Relaxed surfaces of Ti9C2N4 (P-3c1)

Miller indices refer to the conventional cell with roughly a = 5.2 Å, c = 14.4 Å. A slab's termination, or an adsorbate's site, needn't be the most stable one. Unless it was free, the lattice is the bulk crystal's, which may come from another functional.

A (10-12) slab (12 C, 24 N and 54 Ti atoms), relaxed in PBEsol:
90
Lattice="5.1777 0 0 0 16.9708 0 0 0 24.7953" pbc="T T F"
Ti 3.545 1.928 7.545
Ti 4.286 4.764 7.496
Ti 3.511 7.605 7.477
Ti 4.222 10.413 7.545
Ti 3.481 13.249 7.496
Ti 4.256 16.09 7.477
C 2.529 5.693 7.728
C 0.06 14.178 7.728
N 2.55 0.057 7.783
N 0.053 2.865 7.798
N 0.038 8.542 7.783
N 2.536 11.351 7.798
Ti 0.94 1.146 8.506
Ti 1.664 3.966 8.538
Ti 0.897 6.815 8.517
Ti 1.649 9.631 8.506
Ti 0.925 12.452 8.538
Ti 1.692 15.301 8.517
N 2.581 2.234 9.282
N 0.014 5.068 9.265
C 2.566 7.903 9.272
N 0.008 10.719 9.282
N 2.574 13.553 9.265
C 0.023 16.388 9.272
Ti 4.327 3.241 9.836
Ti 3.438 6.048 9.849
Ti 3.44 11.726 9.836
Ti 4.328 14.533 9.849
Ti 3.419 0.389 9.853
Ti 4.348 8.874 9.853
Ti 0.847 5.21 11.146
Ti 1.742 13.695 11.146
Ti 1.789 2.372 11.171
Ti 1.75 8.008 11.185
Ti 0.8 10.858 11.171
Ti 0.839 16.494 11.185
N 2.577 0.497 11.712
C 0.02 3.323 11.714
N 2.591 6.156 11.708
N 0.012 8.982 11.712
C 2.569 11.808 11.714
N 5.176 14.641 11.708
Ti 4.248 1.603 12.417
Ti 3.498 4.435 12.398
Ti 4.248 7.266 12.378
Ti 3.518 10.088 12.417
Ti 4.269 12.92 12.398
Ti 3.518 15.752 12.378
N 2.591 2.713 13.087
C 0.02 5.546 13.082
N 2.577 8.372 13.084
N 5.176 11.199 13.087
C 2.569 14.032 13.082
N 0.012 16.857 13.084
Ti 1.75 0.861 13.61
Ti 0.847 3.659 13.65
Ti 1.789 6.497 13.625
Ti 0.839 9.346 13.61
Ti 1.742 12.145 13.65
Ti 0.8 14.982 13.625
Ti 3.438 2.821 14.947
Ti 3.419 8.481 14.943
Ti 4.328 11.307 14.947
Ti 4.348 16.966 14.943
Ti 4.327 5.629 14.96
Ti 3.44 14.114 14.96
C 2.566 0.966 15.523
N 0.014 3.801 15.53
N 2.581 6.635 15.513
C 0.023 9.452 15.523
N 2.574 12.287 15.53
N 0.008 15.121 15.513
Ti 0.897 2.054 16.278
Ti 1.664 4.903 16.257
Ti 0.94 7.723 16.289
Ti 1.692 10.539 16.278
Ti 0.925 13.388 16.257
Ti 1.649 16.208 16.289
N 0.038 0.327 17.012
N 0.053 6.004 16.997
N 2.55 8.812 17.012
N 2.536 14.489 16.997
C 2.529 3.176 17.067
C 0.06 11.661 17.067
Ti 3.511 1.264 17.318
Ti 4.286 4.105 17.3
Ti 3.545 6.941 17.251
Ti 4.256 9.749 17.318
Ti 3.481 12.59 17.3
Ti 4.222 15.427 17.251

A (11-23) slab (20 C, 40 N and 90 Ti atoms), relaxed in PBEsol:
150
Lattice="8.9681 0 0 4.4841 16.3677 0 0 0 25.999" pbc="T T F"
C 8.844 4.219 7.691
N 7.342 9.636 7.686
N 5.856 15.1 7.714
C 4.465 0.796 8.232
N 7.436 0.938 8.342
Ti 5.921 2.23 8.289
N 2.969 6.254 8.269
Ti 7.416 7.876 8.288
N 10.434 11.712 8.26
C 4.43 11.853 8.332
Ti 11.842 13.137 8.312
Ti 5.947 13.317 8.32
Ti 3.074 2.347 8.365
Ti 8.927 2.389 8.361
N 5.934 6.409 8.352
Ti 4.394 7.663 8.363
Ti 10.569 7.78 8.405
Ti 9.052 13.231 8.446
Ti 8.938 10.338 8.65
Ti 4.4 15.907 8.619
Ti 1.514 4.866 8.691
Ti 4.472 4.959 8.7
Ti 7.347 4.996 8.682
Ti 2.948 10.39 8.68
Ti 5.911 10.435 8.653
Ti 7.449 15.773 8.682
Ti 10.487 15.846 8.705
N 1.52 2.9 9.506
C 8.983 8.349 9.498
N 7.497 13.812 9.522
C 4.493 3.093 9.6
N 2.984 8.533 9.612
N 10.456 13.986 9.628
Ti 1.476 1.104 10.539
Ti 4.506 1.13 10.496
Ti 2.99 6.591 10.51
Ti 7.406 12.004 10.535
Ti 10.491 12.04 10.501
Ti 7.508 1.142 10.558
Ti 8.924 6.546 10.573
Ti 6.035 6.607 10.563
Ti 4.53 12.037 10.566
N 7.461 5.025 10.675
N 5.968 10.48 10.653
C 4.484 15.932 10.657
N 1.484 5.177 10.774
C 8.959 10.632 10.765
N 7.472 16.095 10.754
Ti 2.913 3.642 10.909
Ti 9.005 3.657 10.853
Ti 4.474 9.08 10.927
Ti 7.498 9.102 10.902
Ti 10.422 9.101 10.916
Ti 11.943 14.514 10.945
Ti 6.044 14.559 10.905
Ti 8.906 14.58 10.892
Ti 5.991 3.603 10.956
N 5.974 1.682 11.81
C 4.487 7.134 11.83
N 11.962 12.584 11.812
C 8.97 1.872 11.919
N 7.474 7.317 11.91
N 5.981 12.771 11.914
Ti 7.45 5.397 12.748
Ti 5.997 10.842 12.734
Ti 1.57 5.344 12.83
Ti 9.025 10.777 12.848
Ti 11.89 10.795 12.829
Ti 4.479 16.285 12.772
Ti 7.505 16.251 12.82
Ti 10.433 16.252 12.819
Ti 4.429 5.33 12.862
N 2.986 3.785 12.959
N 5.982 3.983 13.04
N 10.459 9.254 12.967
C 4.489 9.439 13.038
C 8.963 14.697 12.961
N 11.961 14.883 13.032
Ti 4.539 2.439 13.137
Ti 7.398 2.425 13.169
Ti 3.019 7.885 13.18
Ti 5.947 7.885 13.179
Ti 8.973 7.851 13.227
Ti 10.531 13.341 13.17
Ti 4.427 13.359 13.151
Ti 1.518 2.372 13.251
Ti 7.456 13.295 13.265
N 1.494 0.451 14.089
C 8.966 5.896 14.08
N 7.471 11.365 14.085
C 4.481 0.634 14.169
N 2.994 6.087 14.189
N 10.458 11.552 14.187
Ti 2.977 4.165 15.043
Ti 6.055 4.127 15.09
Ti 8.931 4.112 15.146
Ti 4.546 9.556 15.107
Ti 7.409 9.577 15.094
Ti 10.477 9.623 15.054
Ti 5.954 15.034 15.097
Ti 11.998 15.035 15.083
Ti 8.978 15.056 15.072
N 7.484 2.592 15.225
N 5.98 8.041 15.245
C 4.493 13.504 15.234
N 1.507 2.743 15.324
C 8.968 8.204 15.342
N 7.485 13.657 15.346
Ti 2.933 1.162 15.436
Ti 9.012 1.222 15.426
Ti 10.428 6.626 15.441
Ti 8.922 12.1 15.433
Ti 5.978 1.177 15.489
Ti 4.462 6.639 15.503
Ti 7.492 6.665 15.46
Ti 6.046 12.132 15.464
Ti 11.93 12.096 15.498
C 4.475 4.676 16.399
N 2.996 10.15 16.371
N 10.468 15.604 16.387
N 7.448 4.869 16.493
N 5.955 10.325 16.477
C 4.47 15.787 16.501
Ti 1.621 2.772 17.317
Ti 4.496 2.81 17.299
Ti 7.454 2.902 17.308
Ti 2.965 8.29 17.294
Ti 6.003 8.363 17.317
Ti 7.541 13.701 17.346
Ti 10.504 13.746 17.319
Ti 4.514 13.798 17.349
Ti 9.052 8.23 17.38
Ti 4.574 0.106 17.636
N 3.034 1.36 17.647
Ti 5.895 5.421 17.634
Ti 9.009 5.38 17.638
Ti 4.4 10.905 17.553
Ti 11.851 16.356 17.594
N 5.999 1.515 17.73
Ti 3.047 5.538 17.71
N 10.5 6.831 17.657
Ti 7.505 10.819 17.679
Ti 10.579 11 17.687
C 9.022 12.283 17.667
N 11.986 12.424 17.739
Ti 6.036 16.26 17.711
C 4.504 6.973 17.767
C 9.093 3.549 18.308
N 7.596 9.037 18.285
N 6.11 14.5 18.313

A (0001) slab (4 C, 8 N and 18 Ti atoms), relaxed in PBEsol:
30
Lattice="5.1777 0 0 -2.5889 4.4841 0 0 0 28.8954" pbc="T T F"
N 2.589 1.495 7.627
Ti 0.912 1.596 8.535
Ti -1.662 2.896 8.535
Ti 0.75 4.476 8.535
C 0 0 9.445
N 0 2.989 9.746
Ti 1.681 0.013 10.843
Ti 4.327 1.449 10.843
Ti 1.759 3.022 10.843
N 2.589 1.495 11.949
C 0 0 12.139
Ti 3.401 0.054 13.25
Ti 0.935 1.512 13.25
Ti 3.431 2.918 13.25
N 0 2.989 14.339
N 2.589 1.495 14.556
Ti -0.842 1.566 15.645
Ti 1.654 2.972 15.645
Ti -0.812 4.43 15.645
C 0 0 16.756
N 0 2.989 16.946
Ti 0.829 1.462 18.052
Ti -1.738 3.035 18.052
Ti 0.908 4.472 18.052
N 2.589 1.495 19.15
C 0 0 19.45
Ti 1.839 0.008 20.36
Ti 4.251 1.588 20.36
Ti 1.677 2.888 20.36
N 0 2.989 21.269

A (01-14) slab (16 C, 32 N and 72 Ti atoms), relaxed in PBEsol:
120
Lattice="5.1777 0 0 0 23.0063 0 0 0 25.9496" pbc="T T F"
Ti 3.616 5.922 7.509
Ti 1.63 17.363 7.498
Ti 3.546 13.663 7.558
C 0.068 12.92 8.226
N 0.022 5.215 8.267
N 0.008 16.789 8.271
C 5.033 1.365 8.433
Ti 4.298 3.301 8.444
Ti 0.671 7.262 8.401
N 5.081 9.087 8.411
Ti 4.361 10.968 8.42
Ti 4.5 18.763 8.425
N 0.053 20.602 8.427
Ti 0.851 14.864 8.464
Ti 0.697 22.485 8.457
C 2.568 6.605 9.046
C 2.617 18.137 9.037
N 2.58 2.731 9.138
N 2.623 10.395 9.131
N 2.502 21.947 9.097
Ti 1.762 4.613 9.19
N 2.626 14.221 9.165
Ti 3.46 16.134 9.2
Ti 3.306 0.796 9.302
Ti 3.418 8.497 9.307
Ti 1.83 12.253 9.252
Ti 1.747 20.036 9.288
Ti 0.927 1.95 10.131
Ti 0.968 9.591 10.143
Ti 4.17 21.123 10.146
Ti 4.255 5.752 10.196
Ti 4.282 13.417 10.222
Ti 0.937 17.282 10.196
Ti 1.732 6.892 11.037
Ti 3.451 18.41 11.038
Ti 3.425 3.04 11.092
Ti 3.436 10.706 11.112
Ti 1.775 14.525 11.058
Ti 1.727 22.234 11.108
N 2.575 1.12 11.2
C 2.572 4.949 11.16
N 2.596 8.775 11.189
N 2.61 12.602 11.188
C 2.606 16.465 11.161
N 2.569 20.299 11.178
N 5.169 2.387 11.949
N 0.005 6.221 11.954
C 0.026 10.056 11.956
N 0.018 13.901 11.974
N 5.177 17.738 11.956
C 5.149 21.568 11.958
Ti 4.322 0.47 12.094
Ti 0.808 4.282 12.053
Ti 4.341 8.103 12.053
Ti 0.863 11.964 12.091
Ti 4.375 15.793 12.053
Ti 0.835 19.62 12.051
Ti 1.642 1.568 12.97
Ti 3.535 5.424 12.98
Ti 1.707 9.238 12.976
Ti 3.527 13.066 12.98
Ti 1.651 16.932 12.97
Ti 3.471 20.76 12.974
Ti 4.37 2.71 13.896
Ti 0.856 6.521 13.856
Ti 4.343 10.378 13.898
Ti 0.803 14.205 13.897
Ti 4.314 18.034 13.859
Ti 0.837 21.895 13.897
N 5.173 0.771 13.995
N 0.009 4.604 14.001
C 0.028 8.43 13.992
N 0.001 12.26 13.993
N 5.16 16.097 13.976
C 5.152 19.942 13.994
N 2.603 5.872 14.749
C 2.605 2.043 14.79
Ti 3.451 7.764 14.842
N 2.609 9.699 14.772
C 2.571 13.533 14.788
N 2.568 17.396 14.762
Ti 1.741 19.292 14.838
N 2.582 21.223 14.76
Ti 3.446 0.099 14.913
Ti 1.752 3.952 14.857
Ti 1.727 11.588 14.912
Ti 3.402 15.473 14.892
Ti 0.896 16.581 15.727
Ti 0.923 1.239 15.753
Ti 4.251 5.042 15.818
Ti 1.008 8.875 15.803
Ti 4.241 12.716 15.753
Ti 4.21 20.407 15.807
Ti 1.872 6.195 16.648
Ti 1.76 21.501 16.642
Ti 3.431 9.962 16.661
Ti 1.718 13.865 16.75
Ti 3.347 17.745 16.698
Ti 3.416 2.379 16.76
N 2.598 4.261 16.811
N 2.552 15.777 16.785
N 2.554 19.603 16.819
C 2.609 0.386 16.904
N 2.676 8.051 16.852
C 2.561 11.861 16.913
Ti 0.88 3.691 17.506
C 0.145 5.626 17.516
Ti 4.481 7.513 17.492
N 5.125 9.397 17.522
Ti 0.677 11.235 17.525
Ti 4.327 15.134 17.486
Ti 0.817 19.03 17.529
N 0.096 20.911 17.539
Ti 4.507 22.736 17.549
N 5.156 1.776 17.683
N 5.17 13.209 17.678
C 5.109 17.078 17.724
Ti 1.562 1.07 18.44
Ti 1.632 16.335 18.392
Ti 3.547 12.635 18.451

A (10-13) slab (16 C, 32 N and 72 Ti atoms), relaxed in PBEsol with the first 58 atoms held:
120
Lattice="5.1777 0 0 2.5889 19.7114 0 0 0 29.3748" pbc="T T F"
Ti 4.371 3.052 11.739
Ti 1.782 9.684 11.653
Ti 4.277 16.224 11.696
N 5.178 1.108 11.897
N 5.178 14.4 12.037
Ti 6.023 12.484 12.192
Ti 3.525 19.009 12.221
Ti 3.433 5.835 12.266
C 2.589 3.877 12.437
C 2.589 17.185 12.593
Ti 1.653 2.053 12.809
Ti 4.332 8.577 12.838
Ti 6.923 15.226 12.764
N 5.178 6.662 12.993
N 2.589 0.243 13.134
Ti 0.901 4.838 13.335
Ti 5.985 18.01 13.292
Ti 3.396 11.378 13.378
N 2.589 9.433 13.535
N 5.178 3.014 13.676
Ti 4.332 1.099 13.831
Ti 1.653 7.623 13.86
Ti 4.334 14.161 13.905
C 5.178 12.203 14.076
C 2.589 5.799 14.232
Ti 3.433 3.841 14.403
Ti 6.114 10.378 14.448
Ti 3.434 16.903 14.477
N 2.589 14.988 14.632
N 5.178 8.568 14.773
Ti 4.371 6.624 14.93
Ti 6.865 13.164 14.973
Ti 4.371 19.703 15.016
N 5.178 17.759 15.174
N 2.589 11.339 15.315
Ti 0.844 2.775 15.544
Ti 3.434 9.424 15.47
Ti 6.114 15.949 15.499
C 5.178 0.817 15.715
C 5.178 14.125 15.871
Ti 4.334 12.166 16.042
Ti 1.743 5.517 16.116
Ti 6.83 18.704 16.087
N 2.589 3.602 16.27
N 2.589 16.894 16.411
Ti 3.49 1.778 16.612
Ti 3.396 14.95 16.569
Ti 5.985 8.318 16.655
N 5.178 6.373 16.813
N 5.178 19.665 16.954
Ti 4.241 4.563 17.138
Ti 4.332 17.75 17.109
Ti 1.745 11.101 17.183
C 2.589 9.142 17.353
C 5.178 2.739 17.51
Ti 0.844 0.78 17.68
Ti 3.525 7.318 17.725
Ti 6.023 13.843 17.754
Ti 1.66 0.785 7.52
N 5.133 1.573 7.904
Ti 0.969 3.391 8.089
Ti 6.959 19.49 8.426
N 2.655 4.248 8.537
Ti 1.708 6.146 8.593
Ti 3.534 2.443 8.882
N 2.454 17.813 8.932
C 5.119 7.003 8.997
Ti 6.103 8.918 9.113
C 2.617 0.523 9.245
Ti 4.26 5.171 9.482
Ti 4.198 18.377 9.508
N 2.64 9.775 9.585
Ti 1.643 11.654 9.708
N 5.172 3.316 9.857
Ti 3.49 7.945 9.991
Ti 0.825 1.393 10.052
N 5.13 12.525 10.144
Ti 6.05 14.441 10.209
N 2.606 6.091 10.396
Ti 4.253 10.699 10.52
Ti 1.734 4.193 10.589
Ti 6.926 17.195 10.608
C 2.631 15.244 10.729
C 5.16 8.855 10.941
Ti 6.032 6.93 11.148
Ti 3.517 13.435 11.122
Ti 3.424 0.283 11.188
N 5.19 18.042 11.303
N 2.602 11.605 11.487
N 5.16 11.936 17.929
N 2.576 5.527 18.052
Ti 1.718 3.604 18.254
Ti 4.282 10.078 18.298
Ti 6.933 16.634 18.261
N 2.6 14.716 18.458
Ti 0.844 6.342 18.664
N 5.135 8.256 18.687
Ti 6.03 19.397 18.798
Ti 3.507 12.869 18.853
C 5.147 17.472 19.002
C 5.149 4.574 19.198
Ti 1.686 9.069 19.216
C 2.641 11.009 19.304
Ti 4.344 2.529 19.38
Ti 4.237 15.626 19.428
N 5.167 0.559 19.561
Ti 6.066 11.88 19.734
N 5.119 13.805 19.805
Ti 3.359 5.185 19.878
Ti 3.476 18.386 19.945
N 2.557 3.349 20.147
Ti 6.812 14.675 20.23
N 2.624 16.557 20.351
Ti 1.651 1.463 20.482
Ti 6.09 17.417 20.822
Ti 0.874 4.14 20.942
C 5.107 19.335 20.929
Ti 4.271 0.492 21.346
N 5.235 2.394 21.449
Ti 3.516 3.164 21.889

A (11-22) slab (20 C, 40 N and 90 Ti atoms), relaxed in PBEsol:
150
Lattice="8.9681 0 0 0 15.3098 0 0 0 27.6258" pbc="T T F"
N 2.839 9.029 7.724
Ti 7.291 12.541 7.862
Ti 1.422 12.672 7.939
N 5.913 11.154 7.984
C 8.864 11.315 8.014
Ti 4.548 12.667 7.993
C 4.382 3.729 8.492
Ti 2.928 7.38 8.582
Ti 4.436 9.847 8.572
Ti 7.407 9.901 8.594
Ti 1.418 9.992 8.552
Ti 8.881 7.193 8.676
Ti 6.081 7.308 8.702
N 7.464 5.789 8.785
N 1.455 5.947 8.847
N 2.981 13.465 8.847
N 5.94 13.677 8.916
Ti 1.441 1.839 9.414
Ti 6.012 4.49 9.41
Ti 2.873 4.602 9.387
Ti 8.965 4.57 9.402
C 0.004 0.384 9.547
Ti 7.563 1.945 9.467
Ti 4.461 2.025 9.46
N 2.997 0.664 9.716
C 4.493 8.032 9.701
N 7.467 8.23 9.788
Ti 4.407 14.484 10.041
Ti 1.585 14.427 10.09
Ti 2.889 11.808 10.165
Ti 5.971 11.813 10.155
Ti 0.038 11.862 10.194
Ti 7.44 14.387 10.172
N 6.021 2.675 10.517
N 1.47 10.31 10.537
C 0.01 2.87 10.578
C 4.449 10.478 10.616
Ti 4.443 6.419 11.031
Ti 1.555 6.475 11.008
Ti 7.48 6.458 10.957
Ti 3.003 8.986 10.98
Ti 5.931 8.991 10.989
Ti 8.957 8.979 11.006
N 7.462 12.589 11.333
N 2.983 4.936 11.357
N 5.974 5.105 11.427
N 1.489 12.785 11.407
Ti 4.531 3.611 11.732
Ti 5.966 1.037 11.797
Ti 0.02 1.065 11.751
Ti 3.028 1.062 11.798
Ti 1.515 3.567 11.836
Ti 7.403 3.608 11.788
C 4.48 14.844 12.11
C 0.007 7.191 12.181
N 2.989 7.38 12.242
N 7.479 15.026 12.183
Ti 1.501 10.989 12.526
Ti 8.917 13.552 12.523
Ti 4.53 10.948 12.65
Ti 7.398 10.958 12.608
Ti 2.976 13.505 12.642
Ti 6.038 13.529 12.557
N 1.496 1.796 12.962
C 4.485 2 13.038
N 5.971 9.456 12.99
C 8.967 9.657 13.052
Ti 2.966 5.614 13.349
Ti 6.056 5.576 13.432
Ti 1.459 8.138 13.409
Ti 7.505 8.135 13.402
Ti 8.917 5.566 13.473
Ti 4.482 8.112 13.462
N 7.471 4.055 13.79
N 1.497 4.251 13.836
N 2.976 11.703 13.772
N 5.992 11.912 13.854
Ti 1.463 0.171 14.224
Ti 4.486 0.194 14.163
Ti 7.509 0.167 14.217
Ti 0.052 2.74 14.153
Ti 2.912 2.73 14.193
Ti 6.003 2.692 14.277
C 4.483 6.305 14.588
C 0.001 13.958 14.574
N 2.997 14.159 14.636
N 7.472 6.51 14.664
Ti 5.992 10.11 14.984
Ti 1.57 12.657 15.018
Ti 4.438 12.667 14.976
Ti 0.051 10.063 15.102
Ti 2.93 10.086 15.069
Ti 7.467 12.626 15.1
N 5.979 0.925 15.384
C 8.961 1.115 15.445
N 1.489 8.589 15.442
C 4.488 8.771 15.516
Ti 1.565 4.697 15.838
Ti 7.454 4.739 15.79
Ti 5.94 7.243 15.828
Ti 3.002 7.268 15.829
Ti 4.437 4.694 15.894
Ti 8.948 7.24 15.875
N 2.994 3.2 16.198
N 7.479 10.83 16.219
N 5.985 3.37 16.268
N 1.506 11.026 16.293
Ti 7.413 1.83 16.618
Ti 4.525 1.886 16.595
Ti 0.012 14.636 16.619
Ti 3.037 14.624 16.636
Ti 5.965 14.629 16.646
Ti 1.488 1.848 16.669
C 8.958 5.435 17.048
C 4.52 13.138 17.01
N 2.947 5.63 17.109
N 7.498 13.305 17.088
Ti 8.93 11.753 17.432
Ti 1.528 9.228 17.453
Ti 7.383 9.188 17.536
Ti 2.997 11.802 17.471
Ti 6.079 11.807 17.461
Ti 4.561 9.132 17.585
N 1.501 0.076 17.838
C 4.475 0.273 17.925
N 5.971 7.641 17.909
C 8.964 7.921 18.079
Ti 0.003 3.735 18.224
Ti 6.095 3.703 18.239
Ti 2.956 3.816 18.216
Ti 4.508 6.281 18.165
Ti 1.406 6.36 18.159
Ti 7.527 6.466 18.212
N 3.028 9.938 18.709
N 7.513 2.358 18.779
N 1.504 2.516 18.841
N 5.987 10.15 18.779
Ti 2.887 0.997 18.924
Ti 0.087 1.112 18.95
Ti 6.04 0.926 19.044
Ti 1.561 13.714 19.032
C 4.586 4.576 19.133
Ti 7.55 13.623 19.074
Ti 4.532 13.768 19.054
Ti 4.421 10.948 19.633
C 0.104 12.3 19.612
N 3.055 12.461 19.642
Ti 7.546 10.943 19.686
Ti 1.677 11.074 19.764
N 6.13 14.586 19.902

A (11-26) slab (24 C, 48 N and 108 Ti atoms), relaxed in PBEsol:
180
Lattice="8.9681 0 0 0 21.1864 0 0 0 24.1755" pbc="T T F"
C 4.466 17.037 7.426
N 7.455 2.912 7.452
Ti 5.984 8.767 7.542
N 1.491 10.01 7.455
Ti 8.954 15.867 7.538
Ti 6.09 1.365 7.569
Ti 0.042 1.632 7.591
Ti 2.96 1.734 7.579
N 1.517 3.108 7.626
C 8.904 6.418 7.612
Ti 0.067 8.527 7.559
Ti 3 8.676 7.566
C 4.513 10.164 7.605
Ti 3.051 15.498 7.561
Ti 6.038 15.719 7.579
N 7.476 17.213 7.631
N 2.962 13.469 7.682
N 5.874 20.558 7.653
N 3.085 6.694 7.808
N 6.051 13.722 7.833
C 0.087 20.774 7.795
Ti 2.897 11.501 7.931
Ti 5.898 18.565 7.911
Ti 8.874 4.388 7.955
Ti 2.87 4.686 7.997
Ti 5.94 11.702 8.021
Ti 6.056 4.321 8.08
Ti 0.074 11.355 8.129
Ti 3.033 18.444 8.072
Ti 8.878 18.693 8.09
Ti 1.44 6.722 9.113
Ti 7.492 6.701 9.091
Ti 1.543 13.762 9.122
Ti 4.442 13.788 9.13
Ti 4.529 20.834 9.1
Ti 7.42 20.81 9.11
Ti 4.486 6.697 9.18
Ti 7.467 13.721 9.216
Ti 1.531 20.773 9.185
C 4.46 4.579 9.303
N 7.474 11.626 9.338
N 1.482 18.689 9.343
N 2.967 1.033 9.37
N 5.959 8.108 9.36
C 8.94 15.154 9.368
N 5.986 1.144 9.54
N 7.467 4.665 9.471
N 1.5 11.728 9.496
N 2.99 15.27 9.54
C 4.48 18.798 9.485
C 8.963 8.216 9.564
Ti 4.426 2.531 9.727
Ti 7.49 2.58 9.713
Ti 1.549 9.646 9.721
Ti 7.402 9.603 9.73
Ti 1.447 16.663 9.731
Ti 4.512 16.689 9.72
Ti 1.541 2.584 9.785
Ti 4.518 9.622 9.782
Ti 7.488 16.698 9.797
Ti 3.017 4.841 10.876
Ti 5.938 4.823 10.89
Ti 8.96 4.8 10.927
Ti 6.05 11.896 10.901
Ti 8.91 11.912 10.892
Ti 2.911 18.935 10.901
Ti 5.992 18.89 10.948
Ti 0.049 18.975 10.888
Ti 2.957 11.836 10.967
C 0.003 2.671 11.15
N 1.501 6.196 11.128
N 2.992 9.736 11.144
C 4.485 13.241 11.147
N 5.967 16.798 11.149
N 7.482 20.309 11.134
N 2.993 2.809 11.262
C 4.493 6.335 11.287
N 5.98 9.865 11.28
N 7.48 13.383 11.296
C 8.967 16.917 11.295
N 1.504 20.454 11.289
Ti 2.975 0.721 11.435
Ti 6.004 7.773 11.428
Ti 6.065 0.634 11.5
Ti 8.924 0.611 11.53
Ti 0.057 7.661 11.535
Ti 2.923 7.692 11.496
Ti 0.006 14.802 11.48
Ti 3.018 14.753 11.509
Ti 5.949 14.754 11.512
Ti 4.427 10.037 12.641
Ti 4.528 17.086 12.646
Ti 1.466 2.944 12.667
Ti 4.478 2.896 12.696
Ti 7.503 2.944 12.664
Ti 7.448 9.925 12.747
Ti 1.561 10.006 12.679
Ti 1.509 16.976 12.741
Ti 7.387 17.064 12.676
C 4.485 0.781 12.881
N 5.973 4.314 12.88
N 7.473 7.832 12.896
C 8.959 11.362 12.889
N 1.491 14.888 12.913
N 2.98 18.43 12.886
N 7.485 0.899 13.027
C 0 4.456 13.028
N 1.492 7.961 13.032
N 2.984 11.502 13.048
C 4.482 15.026 13.026
N 5.97 18.574 13.041
Ti 1.527 5.861 13.209
Ti 4.492 12.898 13.249
Ti 7.46 19.994 13.228
Ti 4.542 5.786 13.284
Ti 7.402 5.802 13.274
Ti 1.467 12.857 13.3
Ti 7.514 12.874 13.285
Ti 1.573 19.949 13.275
Ti 4.435 19.909 13.287
Ti 3.037 1.034 14.445
Ti 5.964 1 14.379
Ti 6.05 8.094 14.446
Ti 8.934 8.076 14.394
Ti 2.943 15.113 14.391
Ti 0.059 15.167 14.448
Ti 8.941 1.009 14.456
Ti 2.935 8.051 14.455
Ti 5.962 15.118 14.462
N 1.494 2.427 14.636
C 4.49 9.481 14.611
N 7.466 16.553 14.636
N 2.984 5.97 14.68
N 5.986 13.032 14.704
C 0.004 20.086 14.691
C 4.513 2.544 14.807
N 5.978 6.071 14.837
N 7.493 9.59 14.816
N 1.517 16.665 14.805
N 3.002 20.195 14.832
C 0.024 13.118 14.872
Ti 0.042 3.91 15.045
Ti 5.985 3.977 14.96
Ti 8.966 11 14.996
Ti 2.953 18.11 14.99
Ti 2.941 3.936 15.053
Ti 3.044 10.975 15.062
Ti 5.96 10.996 15.085
Ti 6.033 18.074 15.065
Ti 8.923 18.05 15.076
Ti 4.41 6.342 16.046
Ti 7.396 13.376 16.096
Ti 4.574 20.191 16.085
Ti 1.451 20.44 16.104
Ti 7.512 5.995 16.154
Ti 1.587 6.196 16.245
Ti 1.614 13.011 16.179
Ti 4.578 13.309 16.22
N 7.401 3.976 16.342
Ti 7.554 20.319 16.265
N 1.399 11.003 16.368
C 4.397 18.11 16.38
N 5.976 0.484 16.544
N 1.522 4.229 16.494
N 2.967 14.589 16.549
N 7.578 18.326 16.523
Ti 4.498 1.83 16.637
Ti 7.414 1.979 16.597
Ti 1.433 2.2 16.614
C 8.939 7.533 16.571
Ti 7.468 8.93 16.634
Ti 1.484 9.022 16.61
Ti 4.417 9.171 16.617
C 4.548 11.28 16.564
Ti 1.524 15.963 16.596
Ti 4.442 16.066 16.585
Ti 7.363 16.332 16.606
C 0.018 0.661 16.749
N 2.994 7.688 16.72
N 5.997 14.785 16.724
